Relaxed structures from a DFT study of C2H5 adsorbed on α-cristobalite SiO2(101) with 4.9 single silanols per nm²

They can include metastable forms and reference structures, such as a clean host or a free molecule. Learned potentials proposed many of the starting structures, and made any amorphous part.

A slab (C2H21O64Si32, net moment 1 μB), relaxed in r2SCAN+rVV10 with the first 40 atoms held:
119
Lattice="12.8567 0 0 -2.0524 12.6918 0 0 0 29" pbc="T T F"
H 7.08 2.814 5
H 3.353 5.987 5
H -0.375 9.16 5
H 8.755 12.333 5
H 1.73 0.184 5.474
H 10.859 3.357 5.474
H 7.132 6.53 5.474
H 3.405 9.703 5.474
O 5.86 1.102 6.332
O 2.133 4.275 6.332
O 11.262 7.448 6.332
O 7.535 10.621 6.332
Si 6.589 2.542 6.355
Si 2.862 5.715 6.355
Si -0.866 8.888 6.355
Si 8.264 12.061 6.355
Si 2.254 0.294 6.843
O 9.267 0.518 6.773
Si 11.383 3.467 6.843
O 5.539 3.691 6.773
Si 7.656 6.64 6.843
O 1.812 6.864 6.773
Si 3.929 9.813 6.843
O 10.941 10.037 6.773
O 0 2.816 6.898
O 9.129 5.989 6.898
O 5.402 9.162 6.898
O 1.675 12.335 6.898
Si 5.232 0.017 7.345
O 2.383 1.84 7.29
Si 1.505 3.19 7.345
O 11.512 5.013 7.29
Si 10.634 6.363 7.345
O 7.785 8.186 7.29
Si 6.907 9.536 7.345
O 4.058 11.358 7.29
O 7.806 2.577 7.414
O 4.078 5.75 7.414
O 0.351 8.923 7.414
O 9.48 12.096 7.414
Si 10.775 11.238 7.848
Si 9.108 1.72 7.852
O 10.408 2.677 7.863
Si 5.378 4.892 7.855
O 6.68 5.847 7.863
Si 1.649 8.066 7.853
O 2.953 9.019 7.865
O -0.774 12.187 7.866
O 5.262 0.624 8.84
O 1.535 3.829 8.825
O 10.671 7.009 8.82
O 6.924 10.172 8.827
O 10.527 10.662 9.335
O 8.934 1.155 9.354
O 5.189 4.329 9.359
O 1.445 7.504 9.356
O 0.126 2.121 10.233
O 9.211 5.329 10.207
O 5.475 8.511 10.249
Si 4.621 0.388 10.3
Si 0.88 3.554 10.268
Si 9.995 6.744 10.254
Si 6.266 9.927 10.275
O 1.751 11.68 10.3
O 3.614 1.611 10.617
O -0.161 4.74 10.615
O 8.972 7.941 10.594
O 5.257 11.135 10.625
Si 9.416 1.369 10.887
Si 5.668 4.535 10.894
Si 1.919 7.686 10.893
Si 11.045 10.833 10.856
O -0.344 10.18 10.992
O 10.888 0.756 11.131
O 7.145 3.93 11.127
O 3.396 7.083 11.11
O 9.533 2.936 11.267
O 5.776 6.099 11.285
O 2.013 9.239 11.332
O -1.664 12.388 11.268
O 5.776 0.394 11.427
Si 12.443 1.094 11.374
O 2.041 3.588 11.394
Si 8.691 4.307 11.36
O 11.154 6.748 11.385
Si 4.935 7.474 11.377
O 7.434 9.924 11.393
Si 1.166 10.618 11.37
Si -0.39 5.875 11.748
O 8.362 0.603 11.833
Si 3.367 2.733 11.759
O 4.627 3.743 11.847
O 0.884 6.868 11.835
Si 8.746 9.054 11.752
O 10.021 10.049 11.835
Si 5.073 12.256 11.791
O -0.174 1.782 12.833
O 8.912 5.027 12.81
O 5.089 8.167 12.845
O 1.283 11.34 12.822
H 0.735 1.746 13.162
O 3.017 2.013 13.177
H 9.808 4.964 13.169
O -0.742 5.17 13.175
H 8.686 7.387 13.241
H 5.984 8.218 13.203
O 8.435 8.316 13.167
H -0.752 8.69 13.215
O 4.964 11.565 13.247
H -0.384 4.289 13.332
H 4.686 10.644 13.282
H 3.436 1.163 13.353
H 1.142 10.755 13.59
H 1.55 8.54 14.273
C -0.668 8.772 14.301
H -1.379 9.525 14.643
H -1.008 7.806 14.704
C 0.718 9.061 14.735
H 0.908 9.551 15.682

A slab (C2H21O64Si32, net moment 1 μB), relaxed in r2SCAN+rVV10 with the first 40 atoms held:
119
Lattice="12.8567 0 0 -2.0524 12.6918 0 0 0 29" pbc="T T F"
H 7.08 2.814 5
H 3.353 5.987 5
H -0.375 9.16 5
H 8.755 12.333 5
H 1.73 0.184 5.474
H 10.859 3.357 5.474
H 7.132 6.53 5.474
H 3.405 9.703 5.474
O 5.86 1.102 6.332
O 2.133 4.275 6.332
O 11.262 7.448 6.332
O 7.535 10.621 6.332
Si 6.589 2.542 6.355
Si 2.862 5.715 6.355
Si -0.866 8.888 6.355
Si 8.264 12.061 6.355
Si 2.254 0.294 6.843
O 9.267 0.518 6.773
Si 11.383 3.467 6.843
O 5.539 3.691 6.773
Si 7.656 6.64 6.843
O 1.812 6.864 6.773
Si 3.929 9.813 6.843
O 10.941 10.037 6.773
O 0 2.816 6.898
O 9.129 5.989 6.898
O 5.402 9.162 6.898
O 1.675 12.335 6.898
Si 5.232 0.017 7.345
O 2.383 1.84 7.29
Si 1.505 3.19 7.345
O 11.512 5.013 7.29
Si 10.634 6.363 7.345
O 7.785 8.186 7.29
Si 6.907 9.536 7.345
O 4.058 11.358 7.29
O 7.806 2.577 7.414
O 4.078 5.75 7.414
O 0.351 8.923 7.414
O 9.48 12.096 7.414
Si 9.106 1.719 7.853
O 10.407 2.675 7.864
Si 5.378 4.892 7.853
O 6.68 5.848 7.863
Si 1.652 8.065 7.853
O 2.953 9.022 7.863
Si 10.78 11.238 7.853
O -0.775 12.193 7.863
O 5.246 0.658 8.825
O 1.517 3.832 8.824
O 10.65 7.002 8.825
O 6.922 10.178 8.824
O 8.916 1.146 9.353
O 5.186 4.319 9.352
O 1.468 7.494 9.352
O 10.589 10.665 9.353
O 0.048 2.179 10.241
O 9.167 5.356 10.238
O 5.449 8.529 10.242
O 1.717 11.704 10.244
Si 4.564 0.424 10.263
Si 0.835 3.595 10.261
Si 9.963 6.767 10.261
Si 6.239 9.944 10.261
O 3.552 1.639 10.59
O -0.181 4.806 10.591
O 8.954 7.985 10.584
O 5.228 11.159 10.588
Si 9.375 1.365 10.892
Si 5.646 4.535 10.891
Si 1.922 7.715 10.893
Si 11.049 10.881 10.892
O 10.845 0.76 11.157
O 7.115 3.928 11.153
O 3.392 7.109 11.162
O -0.337 10.275 11.154
O 9.49 2.934 11.258
O 5.762 6.103 11.259
O 2.039 9.283 11.258
O -1.693 12.448 11.261
O 5.721 0.443 11.394
Si 12.393 1.138 11.383
O 1.994 3.617 11.391
Si 8.662 4.312 11.38
O 11.114 6.78 11.399
Si 4.941 7.486 11.384
O 7.397 9.964 11.392
Si 1.209 10.659 11.384
Si 3.318 2.755 11.743
Si -0.411 5.927 11.741
Si 8.72 9.1 11.739
Si 4.994 12.275 11.742
O 8.314 0.584 11.832
O 4.587 3.753 11.832
O 0.851 6.932 11.816
O 9.99 10.097 11.833
O -0.224 1.823 12.843
O 8.896 4.997 12.841
O 5.196 8.169 12.842
O 1.443 11.343 12.845
H 0.682 1.778 13.179
O 2.965 2.031 13.159
H 9.798 4.944 13.185
O -0.742 5.207 13.164
H 6.108 8.13 13.165
O 8.365 8.368 13.151
H 2.346 11.289 13.189
O 4.645 11.549 13.157
H 3.363 1.173 13.337
H -0.337 4.351 13.339
H 2.615 5.424 13.329
H 8.761 7.508 13.323
H 5.059 10.699 13.341
H 4.057 5.726 14.282
C 2.966 5.76 14.316
H 3.049 7.991 14.401
C 2.463 7.114 14.64
H 2.625 5.01 15.036
H 1.447 7.256 14.985

A slab (C2H21O64Si32, net moment 1 μB), relaxed in r2SCAN+rVV10 with the first 40 atoms held:
119
Lattice="12.8567 0 0 -2.0524 12.6918 0 0 0 29" pbc="T T F"
H 7.08 2.814 5
H 3.353 5.987 5
H -0.375 9.16 5
H 8.755 12.333 5
H 1.73 0.184 5.474
H 10.859 3.357 5.474
H 7.132 6.53 5.474
H 3.405 9.703 5.474
O 5.86 1.102 6.332
O 2.133 4.275 6.332
O 11.262 7.448 6.332
O 7.535 10.621 6.332
Si 6.589 2.542 6.355
Si 2.862 5.715 6.355
Si -0.866 8.888 6.355
Si 8.264 12.061 6.355
Si 2.254 0.294 6.843
O 9.267 0.518 6.773
Si 11.383 3.467 6.843
O 5.539 3.691 6.773
Si 7.656 6.64 6.843
O 1.812 6.864 6.773
Si 3.929 9.813 6.843
O 10.941 10.037 6.773
O 0 2.816 6.898
O 9.129 5.989 6.898
O 5.402 9.162 6.898
O 1.675 12.335 6.898
Si 5.232 0.017 7.345
O 2.383 1.84 7.29
Si 1.505 3.19 7.345
O 11.512 5.013 7.29
Si 10.634 6.363 7.345
O 7.785 8.186 7.29
Si 6.907 9.536 7.345
O 4.058 11.358 7.29
O 7.806 2.577 7.414
O 4.078 5.75 7.414
O 0.351 8.923 7.414
O 9.48 12.096 7.414
Si 1.645 8.064 7.848
Si 9.106 1.719 7.855
O 10.408 2.674 7.864
Si 5.376 4.893 7.853
O 6.68 5.846 7.865
O 2.954 9.014 7.866
Si 10.782 11.239 7.852
O -0.774 12.196 7.862
O 5.261 0.655 8.825
O 1.542 3.836 8.82
O 10.651 7 8.826
O 6.936 10.143 8.84
O 1.397 7.489 9.334
O 8.916 1.156 9.359
O 5.172 4.331 9.356
O 10.609 10.674 9.354
O 0.08 2.156 10.207
O 9.199 5.339 10.246
O 1.799 11.642 10.234
Si 4.606 0.382 10.269
Si 0.865 3.571 10.253
Si 9.991 6.754 10.274
O 5.475 8.509 10.301
Si 6.295 9.908 10.3
O 3.566 1.57 10.614
O -0.159 4.769 10.593
O 8.983 7.964 10.623
O 5.289 11.133 10.616
Si 9.394 1.363 10.895
Si 5.645 4.515 10.894
Si 1.913 7.66 10.856
Si 11.089 10.889 10.888
O 3.381 7.006 10.994
O 10.871 0.759 11.129
O 7.122 3.912 11.113
O -0.295 10.276 11.133
O 9.502 2.928 11.284
O 5.739 6.069 11.33
O 2.062 9.216 11.266
O -1.651 12.456 11.268
O 5.767 0.416 11.395
Si 12.417 1.135 11.361
O 2.023 3.575 11.385
Si 8.662 4.303 11.377
O 11.158 6.75 11.393
Si 4.891 7.447 11.371
O 7.45 9.913 11.428
Si 1.259 10.613 11.375
Si 3.336 2.704 11.748
O 8.353 0.572 11.847
O 4.609 3.699 11.835
Si -0.385 5.881 11.751
O 0.888 6.878 11.834
Si 8.798 9.082 11.79
O 10.034 10.123 11.832
Si 5.041 12.253 11.758
O -0.218 1.855 12.811
O 8.82 4.998 12.843
O 5.006 8.169 12.822
O 1.501 11.299 12.834
H 0.678 1.794 13.168
O 2.985 1.999 13.175
H -0.445 4.213 13.24
H 9.716 5.045 13.2
O -0.697 5.142 13.166
H 2.945 5.497 13.22
O 8.688 8.389 13.244
H 2.411 11.265 13.161
O 4.691 11.531 13.176
H 3.345 1.119 13.333
H 8.429 7.463 13.278
H 5.109 10.681 13.351
H 4.853 7.585 13.589
H 5.244 5.36 14.288
C 3.025 5.595 14.305
H 2.314 6.356 14.632
H 2.683 4.636 14.723
C 4.411 5.889 14.739
H 4.598 6.396 15.677

A slab (C2H21O64Si32, net moment 1 μB), relaxed in r2SCAN+rVV10 with the first 40 atoms held:
119
Lattice="12.8567 0 0 -2.0524 12.6918 0 0 0 29" pbc="T T F"
H 7.08 2.814 5
H 3.353 5.987 5
H -0.375 9.16 5
H 8.755 12.333 5
H 1.73 0.184 5.474
H 10.859 3.357 5.474
H 7.132 6.53 5.474
H 3.405 9.703 5.474
O 5.86 1.102 6.332
O 2.133 4.275 6.332
O 11.262 7.448 6.332
O 7.535 10.621 6.332
Si 6.589 2.542 6.355
Si 2.862 5.715 6.355
Si -0.866 8.888 6.355
Si 8.264 12.061 6.355
Si 2.254 0.294 6.843
O 9.267 0.518 6.773
Si 11.383 3.467 6.843
O 5.539 3.691 6.773
Si 7.656 6.64 6.843
O 1.812 6.864 6.773
Si 3.929 9.813 6.843
O 10.941 10.037 6.773
O 0 2.816 6.898
O 9.129 5.989 6.898
O 5.402 9.162 6.898
O 1.675 12.335 6.898
Si 5.232 0.017 7.345
O 2.383 1.84 7.29
Si 1.505 3.19 7.345
O 11.512 5.013 7.29
Si 10.634 6.363 7.345
O 7.785 8.186 7.29
Si 6.907 9.536 7.345
O 4.058 11.358 7.29
O 7.806 2.577 7.414
O 4.078 5.75 7.414
O 0.351 8.923 7.414
O 9.48 12.096 7.414
Si 1.646 8.065 7.848
Si 9.106 1.719 7.855
O 10.408 2.674 7.864
Si 5.376 4.893 7.853
O 6.68 5.846 7.865
O 2.954 9.014 7.866
Si 10.782 11.239 7.852
O -0.774 12.196 7.862
O 5.262 0.656 8.825
O 1.542 3.836 8.82
O 10.651 7 8.826
O 6.936 10.142 8.84
O 1.397 7.489 9.335
O 8.916 1.156 9.359
O 5.172 4.331 9.356
O 10.608 10.674 9.354
O 0.081 2.156 10.207
O 9.2 5.339 10.248
O 1.8 11.64 10.233
Si 4.607 0.381 10.268
Si 0.865 3.571 10.253
Si 9.992 6.754 10.275
O 5.477 8.508 10.302
Si 6.295 9.907 10.3
O 3.566 1.568 10.614
O -0.158 4.769 10.594
O 8.984 7.963 10.624
O 5.289 11.132 10.617
Si 9.395 1.363 10.895
Si 5.645 4.514 10.893
Si 1.914 7.661 10.856
Si 11.09 10.888 10.888
O 3.382 7.007 10.993
O 10.871 0.758 11.128
O 7.123 3.911 11.111
O -0.294 10.276 11.131
O 9.503 2.927 11.284
O 5.739 6.067 11.332
O 2.062 9.215 11.268
O -1.65 12.455 11.268
O 5.768 0.415 11.394
Si 12.418 1.135 11.361
O 2.024 3.575 11.385
Si 8.662 4.302 11.377
O 11.16 6.751 11.393
Si 4.892 7.446 11.372
O 7.451 9.913 11.427
Si 1.26 10.613 11.374
Si 3.337 2.702 11.747
O 8.353 0.572 11.847
O 4.61 3.696 11.835
Si -0.384 5.881 11.751
O 0.89 6.877 11.835
Si 8.799 9.083 11.791
O 10.036 10.122 11.833
Si 5.042 12.253 11.759
O -0.217 1.855 12.81
O 8.818 4.996 12.844
O 5.008 8.168 12.824
O 1.5 11.301 12.833
H 0.679 1.794 13.168
O 2.985 1.996 13.174
H -0.443 4.214 13.241
H 9.714 5.044 13.202
O -0.696 5.142 13.167
H 2.963 5.505 13.217
O 8.689 8.389 13.245
H 2.409 11.266 13.162
O 4.691 11.532 13.176
H 3.341 1.114 13.33
H 8.423 7.465 13.278
H 5.11 10.682 13.352
H 4.864 7.582 13.591
H 5.268 5.352 14.266
C 3.051 5.589 14.302
H 2.343 6.345 14.646
H 2.711 4.625 14.709
C 4.44 5.876 14.729
H 4.635 6.368 15.675

A slab (C2H21O64Si32, net moment 1 μB), relaxed in r2SCAN+rVV10 with the first 40 atoms held:
119
Lattice="12.8567 0 0 -2.0524 12.6918 0 0 0 29" pbc="T T F"
H 7.08 2.81 5
H 3.35 5.99 5
H -0.38 9.16 5
H 8.76 12.33 5
H 1.73 0.18 5.47
H 10.86 3.36 5.47
H 7.13 6.53 5.47
H 3.4 9.7 5.47
O 5.86 1.1 6.33
O 2.13 4.28 6.33
O 11.26 7.45 6.33
O 7.54 10.62 6.33
Si 6.59 2.54 6.36
Si 2.86 5.72 6.36
Si -0.87 8.89 6.36
Si 8.26 12.06 6.36
Si 2.25 0.29 6.84
O 9.27 0.52 6.77
Si 11.38 3.47 6.84
O 5.54 3.69 6.77
Si 7.66 6.64 6.84
O 1.81 6.86 6.77
Si 3.93 9.81 6.84
O 10.94 10.04 6.77
O 0 2.82 6.9
O 9.13 5.99 6.9
O 5.4 9.16 6.9
O 1.68 12.34 6.9
Si 5.23 0.02 7.34
O 2.38 1.84 7.29
Si 1.5 3.19 7.34
O 11.51 5.01 7.29
Si 10.63 6.36 7.34
O 7.78 8.19 7.29
Si 6.91 9.54 7.34
O 4.06 11.36 7.29
O 7.81 2.58 7.41
O 4.08 5.75 7.41
O 0.35 8.92 7.41
O 9.48 12.1 7.41
Si 5.38 4.892 7.85
Si 1.65 8.062 7.85
Si 9.107 1.719 7.851
O 10.407 2.675 7.861
O 6.682 5.847 7.858
O 2.951 9.018 7.859
Si 10.778 11.24 7.851
O -0.774 12.191 7.862
O 5.248 0.663 8.82
O 1.525 3.839 8.816
O 10.639 6.999 8.822
O 6.924 10.184 8.819
O 8.915 1.135 9.345
O 5.192 4.318 9.349
O 1.459 7.491 9.349
O 10.593 10.674 9.353
O 0.036 2.197 10.221
Si 0.834 3.608 10.248
O 5.446 8.537 10.238
O 1.726 11.706 10.243
Si 4.567 0.431 10.258
O 9.152 5.377 10.259
Si 9.964 6.779 10.268
Si 6.238 9.95 10.255
O 3.553 1.644 10.584
O -0.178 4.822 10.571
O 8.974 8.013 10.597
O 5.227 11.167 10.579
Si 9.375 1.366 10.882
Si 5.646 4.54 10.89
Si 1.917 7.707 10.889
Si 11.055 10.908 10.889
O 3.391 7.11 11.15
O 10.847 0.764 11.15
O 9.491 2.937 11.227
O 7.112 3.929 11.165
O 5.764 6.109 11.248
O -0.337 10.295 11.166
O -1.68 12.477 11.248
O 2.028 9.276 11.257
O 5.723 0.453 11.39
Si 12.392 1.159 11.368
O 1.986 3.619 11.385
Si 8.66 4.313 11.387
O 11.123 6.783 11.395
Si 4.939 7.489 11.376
O 7.391 9.971 11.39
Si 1.215 10.664 11.383
Si 3.313 2.762 11.735
Si -0.409 5.924 11.742
Si 8.728 9.133 11.744
Si 4.995 12.281 11.735
O 8.317 0.588 11.828
O 4.578 3.764 11.828
O 0.864 6.918 11.828
O 9.987 10.144 11.833
O -0.228 1.857 12.824
O 5.177 8.168 12.839
O 1.462 11.34 12.846
O 8.906 4.954 12.862
O 2.959 2.035 13.149
O -0.734 5.155 13.143
O 4.642 11.55 13.147
H 0.677 1.81 13.163
H -0.41 4.251 13.232
H 9.82 4.936 13.177
H 6.077 8.106 13.185
O 8.38 8.434 13.172
H 2.375 11.314 13.166
H 3.361 1.179 13.329
H 5.044 10.692 13.322
H 8.923 7.694 13.459
H 11.341 9.111 13.929
H 0.962 8.9 14.153
C -1.062 8.249 14.402
H 11.148 7.443 14.726
H 0.794 7.249 14.771
C 0.365 8.253 14.797
H 0.498 8.624 15.824
